Relaxed structures: C2/m Ga2O3(100) on P-4m2 InGaAs2(100) [zincblende (110)]

4 cells of Ga2O3(100) on 3 of InGaAs2(100), with [001] along [001]; the film is strained by +2.1% and +1.9% in the plane and −2.1% along its normal. The learned potential PET-MAD placed the film on the substrate, for up to three pairs of terminations. DFT then relaxed up to 6 Å on each side of the interface, with the rest of the substrate held and the rest of the film rigid, and the same atoms of each slab alone.

The interface (36 As, 82 Ga, 18 In and 96 O atoms), relaxed in r2SCAN+rVV10:
232
Lattice="0 5.929 0 -12.3861 0 0 0 0 60.48" pbc="T T F"
As -8.261 1.472 6.821
As -4.133 1.472 6.821
As -0.004 1.472 6.821
Ga -10.325 2.571 7.589
Ga -6.197 2.571 7.589
Ga -2.068 2.571 7.589
In -8.256 0.029 9.056
In -4.128 0.029 9.056
In 0.001 0.029 9.056
As -10.323 4.346 9.25
As -6.194 4.346 9.25
As -2.065 4.346 9.25
As -12.384 1.565 11.226
As -8.255 1.565 11.226
As -4.127 1.565 11.226
Ga -10.32 2.944 11.292
Ga -6.191 2.944 11.292
Ga -2.063 2.944 11.292
In -8.257 0 13.327
In -4.129 0 13.327
In 0 0 13.327
As -10.322 4.327 13.327
As -6.193 4.327 13.327
As -2.064 4.327 13.327
As -8.257 1.602 15.392
As -4.129 1.602 15.392
As 0 1.602 15.392
Ga -10.322 2.965 15.392
Ga -6.193 2.965 15.392
Ga -2.064 2.965 15.392
In -8.257 0 17.456
In -4.129 0 17.456
In 0 0 17.456
As -10.322 4.327 17.456
As -6.193 4.327 17.456
As -2.064 4.327 17.456
As -8.257 1.602 19.52
As -4.129 1.602 19.52
As 0 1.602 19.52
Ga -10.322 2.965 19.52
Ga -6.193 2.965 19.52
Ga -2.064 2.965 19.52
In -8.257 0 21.585
In -4.129 0 21.585
In 0 0 21.585
As -10.322 4.327 21.585
As -6.193 4.327 21.585
As -2.064 4.327 21.585
As -8.257 1.602 23.649
As -4.129 1.602 23.649
As 0 1.602 23.649
Ga -10.322 2.965 23.649
Ga -6.193 2.965 23.649
Ga -2.064 2.965 23.649
In -12.373 0.018 25.748
In -8.264 0.011 25.741
In -4.123 0.03 25.741
As -10.321 4.333 25.708
As -6.187 4.354 25.666
As -2.06 4.353 25.665
Ga -6.224 2.988 27.697
Ga -2.02 3.001 27.706
As -12.366 1.639 27.828
As -8.265 1.636 27.815
As -4.121 1.66 27.82
Ga -10.313 2.973 27.767
In -4.127 5.635 29.545
As -6.253 4.212 29.764
As -1.996 4.215 29.779
As -10.304 4.376 29.764
In -0.017 5.841 29.775
In -8.214 5.851 29.766
O -12.185 5.702 31.996
O -8.362 5.7 31.991
Ga -10.263 3.865 32.21
O -11.928 2.917 32.288
O -8.602 2.914 32.278
O -5.481 5.491 32.346
O -5.535 2.884 32.442
Ga -7.026 4.186 32.396
Ga -1.106 4.188 32.431
O -2.64 5.482 32.378
O -2.588 2.882 32.46
Ga -4.063 4.147 32.668
Ga -11.884 1.237 33.107
Ga -8.641 1.236 33.103
Ga -5.585 1.201 33.216
Ga -2.546 1.198 33.231
O -10.262 1.191 34.022
O -10.261 4.285 34.128
O -7.155 1.21 34.188
O -0.977 1.21 34.201
O -4.07 1.204 34.265
O -7.159 4.269 34.318
O -0.972 4.266 34.344
O -4.069 4.224 34.529
Ga -11.765 4.216 35.249
Ga -8.748 4.217 35.235
Ga -5.668 4.22 35.418
Ga -2.474 4.221 35.426
Ga -10.259 1.323 36.023
Ga -7.177 1.361 36.084
Ga -4.069 1.4 36.123
Ga -0.957 1.365 36.09
O -11.766 2.567 36.09
O -8.75 2.567 36.079
O -5.652 2.573 36.229
O -2.487 2.573 36.233
O -11.765 5.841 36.212
O -8.75 5.839 36.207
O -5.652 5.874 36.271
O -2.487 5.876 36.273
O -10.26 1.135 38.041
O -7.164 1.135 38.041
O -4.067 1.135 38.041
O -0.971 1.135 38.041
O -10.26 4.42 38.131
O -7.164 4.42 38.131
O -4.067 4.42 38.131
O -0.971 4.42 38.131
Ga -11.809 5.638 38.201
Ga -8.712 5.638 38.201
Ga -5.616 5.638 38.201
Ga -2.519 5.638 38.201
Ga -10.261 2.771 38.967
Ga -7.164 2.771 38.967
Ga -4.068 2.771 38.967
Ga -0.971 2.771 38.967
O -11.809 2.718 39.976
O -8.712 2.718 39.976
O -5.616 2.718 39.976
O -2.519 2.718 39.976
O -11.81 5.773 40.115
O -8.713 5.773 40.115
O -5.617 5.773 40.115
O -2.52 5.773 40.115
Ga -10.261 5.72 41.124
Ga -7.165 5.72 41.124
Ga -4.069 5.72 41.124
Ga -0.972 5.72 41.124
Ga -11.809 2.855 41.89
Ga -8.713 2.855 41.89
Ga -5.617 2.855 41.89
Ga -2.52 2.855 41.89
O -10.261 1.427 42.05
O -7.165 1.427 42.05
O -4.068 1.427 42.05
O -0.972 1.427 42.05
O -10.261 4.072 41.962
O -7.165 4.072 41.962
O -4.068 4.072 41.962
O -0.972 4.072 41.962
O -11.809 2.623 43.855
O -8.712 2.623 43.855
O -5.615 2.623 43.855
O -2.519 2.623 43.855
O -11.808 5.909 43.945
O -8.712 5.909 43.945
O -5.615 5.909 43.945
O -2.519 5.909 43.945
Ga -10.26 1.197 44.016
Ga -7.164 1.197 44.016
Ga -4.067 1.197 44.016
Ga -0.971 1.197 44.016
Ga -11.809 4.26 44.781
Ga -8.712 4.26 44.781
Ga -5.616 4.26 44.781
Ga -2.519 4.26 44.781
O -10.261 4.206 45.791
O -7.164 4.206 45.791
O -4.068 4.206 45.791
O -0.971 4.206 45.791
O -10.261 1.333 45.929
O -7.165 1.333 45.929
O -4.069 1.333 45.929
O -0.972 1.333 45.929
Ga -11.81 1.279 46.939
Ga -8.713 1.279 46.939
Ga -5.617 1.279 46.939
Ga -2.52 1.279 46.939
Ga -10.261 4.343 47.704
Ga -7.165 4.343 47.704
Ga -4.068 4.343 47.704
Ga -0.972 4.343 47.704
O -11.81 5.56 47.777
O -8.713 5.56 47.777
O -5.617 5.56 47.777
O -2.52 5.56 47.777
O -11.809 2.916 47.865
O -8.713 2.916 47.865
O -5.616 2.916 47.865
O -2.52 2.916 47.865
O -10.263 1.516 49.725
O -7.167 1.516 49.725
O -4.07 1.516 49.725
O -0.974 1.516 49.725
O -10.263 4.125 49.66
O -7.166 4.125 49.66
O -4.069 4.125 49.66
O -0.973 4.125 49.66
Ga -11.812 2.71 49.856
Ga -8.715 2.71 49.856
Ga -5.619 2.71 49.856
Ga -2.522 2.71 49.856
Ga -10.261 5.786 50.506
Ga -7.165 5.786 50.506
Ga -4.068 5.786 50.506
Ga -0.972 5.786 50.506
O -11.81 5.753 51.49
O -8.713 5.753 51.49
O -5.617 5.753 51.49
O -2.52 5.753 51.49
O -11.81 2.831 51.792
O -8.713 2.831 51.792
O -5.617 2.831 51.792
O -2.52 2.831 51.792
Ga -10.261 2.819 52.823
Ga -7.165 2.819 52.823
Ga -4.068 2.819 52.823
Ga -0.972 2.819 52.823
Ga -11.81 5.775 53.373
Ga -8.714 5.775 53.373
Ga -5.617 5.775 53.373
Ga -2.521 5.775 53.373
O -10.26 1.112 53.621
O -7.164 1.112 53.621
O -4.067 1.112 53.621
O -0.971 1.112 53.621
O -10.262 4.518 53.642
O -7.165 4.518 53.642
O -4.069 4.518 53.642
O -0.972 4.518 53.642

The strained slab of C2/m Ga2O3(100) alone (64 Ga and 96 O atoms), relaxed in r2SCAN+rVV10:
160
Lattice="0 5.929 0 -12.3861 0 0 0 0 34.56" pbc="T T F"
O -11.804 2.952 6.625
O -8.707 2.951 6.624
O -5.612 2.951 6.624
O -2.515 2.952 6.625
O -11.804 5.477 6.608
O -8.707 5.477 6.607
O -5.612 5.477 6.607
O -2.515 5.477 6.608
Ga -10.256 4.217 6.864
Ga -7.16 4.217 6.864
Ga -4.064 4.217 6.864
Ga -0.967 4.217 6.864
Ga -11.804 1.246 7.419
Ga -8.708 1.246 7.419
Ga -5.611 1.246 7.419
Ga -2.515 1.246 7.419
O -10.256 1.233 8.45
O -7.16 1.233 8.45
O -4.063 1.233 8.45
O -0.966 1.233 8.45
O -10.256 4.239 8.744
O -7.16 4.239 8.744
O -4.063 4.239 8.744
O -0.967 4.239 8.744
Ga -11.804 4.206 9.729
Ga -8.708 4.206 9.729
Ga -5.611 4.206 9.729
Ga -2.515 4.206 9.729
Ga -10.256 1.35 10.385
Ga -7.16 1.35 10.385
Ga -4.063 1.35 10.385
Ga -0.967 1.35 10.385
O -11.804 2.546 10.507
O -8.708 2.546 10.507
O -5.611 2.546 10.506
O -2.515 2.546 10.507
O -11.804 5.869 10.571
O -8.708 5.869 10.571
O -5.611 5.869 10.571
O -2.515 5.869 10.571
O -10.256 1.143 12.367
O -7.159 1.143 12.367
O -4.063 1.143 12.367
O -0.966 1.143 12.367
O -10.256 4.428 12.457
O -7.159 4.428 12.457
O -4.063 4.428 12.457
O -0.966 4.428 12.457
Ga -11.804 5.645 12.528
Ga -8.708 5.645 12.528
Ga -5.611 5.645 12.528
Ga -2.515 5.645 12.528
Ga -10.256 2.779 13.293
Ga -7.16 2.779 13.293
Ga -4.063 2.779 13.293
Ga -0.967 2.779 13.293
O -11.805 2.726 14.302
O -8.708 2.726 14.302
O -5.612 2.726 14.302
O -2.515 2.726 14.302
O -11.805 5.781 14.441
O -8.709 5.781 14.441
O -5.612 5.781 14.441
O -2.516 5.781 14.441
Ga -10.257 5.728 15.451
Ga -7.161 5.728 15.451
Ga -4.064 5.728 15.451
Ga -0.968 5.728 15.451
Ga -11.805 2.863 16.216
Ga -8.709 2.863 16.216
Ga -5.612 2.863 16.216
Ga -2.515 2.863 16.216
O -10.257 4.08 16.289
O -7.16 4.08 16.289
O -4.064 4.08 16.289
O -0.967 4.08 16.289
O -10.257 1.435 16.376
O -7.16 1.435 16.376
O -4.064 1.435 16.376
O -0.967 1.435 16.376
O -11.804 2.631 18.182
O -8.707 2.631 18.182
O -5.611 2.631 18.182
O -2.515 2.631 18.182
Ga -10.256 1.204 18.342
Ga -7.16 1.204 18.342
Ga -4.063 1.204 18.342
Ga -0.966 1.204 18.342
O -11.804 5.917 18.272
O -8.707 5.917 18.272
O -5.611 5.917 18.272
O -2.514 5.917 18.272
Ga -11.805 4.267 19.108
Ga -8.708 4.267 19.108
Ga -5.612 4.267 19.108
Ga -2.515 4.267 19.108
O -10.256 4.214 20.117
O -7.16 4.214 20.117
O -4.063 4.214 20.117
O -0.967 4.214 20.117
O -10.257 1.34 20.256
O -7.161 1.34 20.256
O -4.064 1.34 20.256
O -0.968 1.34 20.256
Ga -11.805 1.287 21.266
Ga -8.709 1.287 21.266
Ga -5.612 1.287 21.266
Ga -2.516 1.287 21.266
Ga -10.257 4.351 22.031
Ga -7.16 4.351 22.031
Ga -4.064 4.351 22.031
Ga -0.967 4.351 22.031
O -11.805 5.568 22.103
O -8.709 5.568 22.103
O -5.612 5.568 22.103
O -2.516 5.568 22.103
O -11.805 2.923 22.191
O -8.709 2.923 22.191
O -5.612 2.923 22.191
O -2.515 2.923 22.191
O -10.258 4.132 23.986
O -7.162 4.132 23.986
O -4.065 4.132 23.986
O -0.969 4.132 23.986
O -10.259 1.524 24.052
O -7.162 1.524 24.052
O -4.066 1.524 24.052
O -0.969 1.524 24.052
Ga -11.807 2.718 24.183
Ga -8.711 2.718 24.183
Ga -5.614 2.718 24.183
Ga -2.518 2.718 24.183
Ga -10.257 5.794 24.833
Ga -7.16 5.794 24.833
Ga -4.064 5.794 24.833
Ga -0.967 5.794 24.833
O -11.805 5.761 25.816
O -8.709 5.761 25.816
O -5.612 5.761 25.816
O -2.516 5.761 25.816
O -11.805 2.839 26.118
O -8.709 2.839 26.118
O -5.612 2.839 26.118
O -2.516 2.839 26.118
Ga -10.257 2.827 27.15
Ga -7.16 2.827 27.15
Ga -4.064 2.827 27.15
Ga -0.967 2.827 27.15
Ga -11.806 5.783 27.7
Ga -8.71 5.783 27.7
Ga -5.613 5.783 27.7
Ga -2.517 5.783 27.7
O -10.256 1.12 27.947
O -7.16 1.12 27.947
O -4.063 1.12 27.947
O -0.966 1.12 27.947
O -10.258 4.526 27.969
O -7.161 4.526 27.969
O -4.064 4.526 27.969
O -0.968 4.526 27.969

The interface (36 As, 82 Ga, 18 In and 96 O atoms), relaxed in r2SCAN+rVV10:
232
Lattice="0 5.929 0 -12.3861 0 0 0 0 60.48" pbc="T T F"
As -10.328 4.101 6.923
As -6.199 4.101 6.923
As -2.07 4.101 6.923
In -8.263 5.509 7.561
In -4.135 5.509 7.561
In -0.006 5.509 7.561
Ga -10.32 2.978 9.123
Ga -6.192 2.978 9.123
Ga -2.063 2.978 9.123
As -8.257 1.605 9.17
As -4.128 1.605 9.17
As 0 1.605 9.17
As -10.321 4.307 11.239
As -6.193 4.307 11.239
As -2.064 4.307 11.239
In -8.256 5.923 11.262
In -4.128 5.923 11.262
In 0.001 5.923 11.262
As -8.257 1.602 13.311
As -4.129 1.602 13.311
As 0 1.602 13.311
Ga -10.322 2.965 13.311
Ga -6.193 2.965 13.311
Ga -2.064 2.965 13.311
In -8.257 0 15.375
In -4.129 0 15.375
In 0 0 15.375
As -10.322 4.327 15.375
As -6.193 4.327 15.375
As -2.064 4.327 15.375
As -8.257 1.602 17.439
As -4.129 1.602 17.439
As 0 1.602 17.439
Ga -10.322 2.965 17.439
Ga -6.193 2.965 17.439
Ga -2.064 2.965 17.439
In -8.257 0 19.504
In -4.129 0 19.504
In 0 0 19.504
As -10.322 4.327 19.504
As -6.193 4.327 19.504
As -2.064 4.327 19.504
As -8.257 1.602 21.568
As -4.129 1.602 21.568
As 0 1.602 21.568
Ga -10.322 2.965 21.568
Ga -6.193 2.965 21.568
Ga -2.064 2.965 21.568
In -8.257 0 23.633
In -4.129 0 23.633
In 0 0 23.633
As -10.322 4.327 23.633
As -6.193 4.327 23.633
As -2.064 4.327 23.633
As -12.377 1.608 25.679
As -8.258 1.594 25.722
As -4.138 1.609 25.679
Ga -2.064 2.946 25.658
Ga -10.308 2.972 25.719
Ga -6.207 2.971 25.719
As -2.064 4.363 27.677
In -12.338 5.904 27.714
In -4.176 5.903 27.714
In -8.257 0.018 27.817
As -10.291 4.346 27.8
As -6.224 4.346 27.8
Ga -2.065 2.619 29.371
As -12.334 1.504 29.787
As -4.181 1.504 29.785
As -8.257 1.679 29.829
Ga -10.351 2.898 29.811
Ga -6.162 2.898 29.811
O -10.307 3.023 31.762
O -6.205 3.024 31.761
O -9.944 0.151 32.196
O -6.566 0.151 32.196
Ga -8.255 1.014 32.166
Ga -11.541 1.369 32.318
Ga -4.968 1.369 32.317
O -3.462 2.648 32.347
O -0.661 2.648 32.348
O -3.519 0.041 32.383
O -0.604 0.041 32.384
Ga -2.062 1.314 32.622
Ga -9.899 4.383 32.967
Ga -6.61 4.383 32.967
Ga -3.577 4.297 33.16
Ga -0.547 4.297 33.161
O -8.255 4.314 33.855
O -8.255 1.491 34.038
O -11.343 4.318 34.103
O -5.167 4.318 34.102
O -11.348 1.463 34.235
O -5.161 1.463 34.234
O -2.062 4.316 34.206
O -2.062 1.388 34.48
Ga -9.766 1.408 35.155
Ga -6.743 1.409 35.154
Ga -3.67 1.416 35.342
Ga -0.454 1.416 35.343
Ga -8.255 4.436 35.919
Ga -11.333 4.479 35.997
Ga -5.176 4.479 35.997
Ga -2.062 4.542 36.046
O -9.753 5.681 35.976
O -6.756 5.681 35.975
O -9.753 3.033 36.114
O -6.756 3.033 36.114
O -3.66 5.696 36.148
O -0.464 5.695 36.148
O -3.657 3.07 36.185
O -0.467 3.07 36.185
O -11.351 1.615 38.042
O -8.255 1.615 38.042
O -5.158 1.615 38.042
O -2.062 1.615 38.042
O -11.351 4.259 37.952
O -8.255 4.259 37.952
O -5.158 4.259 37.952
O -2.062 4.259 37.952
Ga -9.803 2.832 38.113
Ga -6.707 2.832 38.113
Ga -3.61 2.832 38.113
Ga -0.513 2.832 38.113
Ga -11.352 5.895 38.878
Ga -8.255 5.895 38.878
Ga -5.159 5.895 38.878
Ga -2.062 5.895 38.878
O -9.803 5.842 39.888
O -6.707 5.842 39.888
O -3.61 5.842 39.888
O -0.514 5.842 39.888
O -9.804 2.968 40.026
O -6.708 2.968 40.026
O -3.611 2.968 40.026
O -0.515 2.968 40.026
Ga -11.352 2.915 41.036
Ga -8.256 2.915 41.036
Ga -5.159 2.915 41.036
Ga -2.063 2.915 41.036
Ga -9.804 0.05 41.801
Ga -6.707 0.05 41.801
Ga -3.611 0.05 41.801
Ga -0.514 0.05 41.801
O -11.352 1.267 41.874
O -8.256 1.267 41.874
O -5.159 1.267 41.874
O -2.063 1.267 41.874
O -11.352 4.551 41.961
O -8.256 4.551 41.961
O -5.159 4.551 41.961
O -2.063 4.551 41.961
O -9.803 5.747 43.767
O -6.706 5.747 43.767
O -3.61 5.747 43.767
O -0.513 5.747 43.767
O -9.803 3.104 43.857
O -6.706 3.104 43.857
O -3.61 3.104 43.857
O -0.513 3.104 43.857
Ga -11.351 4.321 43.927
Ga -8.255 4.321 43.927
Ga -5.158 4.321 43.927
Ga -2.062 4.321 43.927
Ga -9.803 1.454 44.693
Ga -6.707 1.454 44.693
Ga -3.61 1.454 44.693
Ga -0.514 1.454 44.693
O -11.352 1.401 45.702
O -8.255 1.401 45.702
O -5.159 1.401 45.702
O -2.062 1.401 45.702
O -11.352 4.457 45.841
O -8.256 4.457 45.841
O -5.159 4.457 45.841
O -2.063 4.457 45.841
Ga -9.804 4.403 46.851
Ga -6.708 4.403 46.851
Ga -3.611 4.403 46.851
Ga -0.515 4.403 46.851
Ga -11.352 1.538 47.616
Ga -8.256 1.538 47.616
Ga -5.159 1.538 47.616
Ga -2.063 1.538 47.616
O -9.804 2.755 47.688
O -6.707 2.755 47.688
O -3.611 2.755 47.688
O -0.514 2.755 47.688
O -9.804 0.11 47.776
O -6.707 0.11 47.776
O -3.611 0.11 47.776
O -0.514 0.11 47.776
O -11.353 1.319 49.571
O -8.257 1.319 49.571
O -5.16 1.319 49.571
O -2.064 1.319 49.571
O -11.354 4.64 49.637
O -8.258 4.64 49.637
O -5.161 4.64 49.637
O -2.065 4.64 49.637
Ga -9.806 5.834 49.768
Ga -6.71 5.834 49.768
Ga -3.613 5.834 49.768
Ga -0.517 5.834 49.768
Ga -11.352 2.981 50.418
Ga -8.256 2.981 50.418
Ga -5.159 2.981 50.418
Ga -2.063 2.981 50.418
O -9.804 2.948 51.401
O -6.708 2.948 51.401
O -3.611 2.948 51.401
O -0.515 2.948 51.401
O -9.804 0.026 51.703
O -6.708 0.026 51.703
O -3.611 0.026 51.703
O -0.515 0.026 51.703
Ga -11.352 0.014 52.735
Ga -8.256 0.014 52.735
Ga -5.159 0.014 52.735
Ga -2.063 0.014 52.735
Ga -9.805 2.97 53.285
Ga -6.708 2.97 53.285
Ga -3.612 2.97 53.285
Ga -0.515 2.97 53.285
O -11.351 4.236 53.532
O -8.255 4.236 53.532
O -5.158 4.236 53.532
O -2.062 4.236 53.532
O -11.353 1.713 53.554
O -8.256 1.713 53.554
O -5.16 1.713 53.554
O -2.063 1.713 53.554
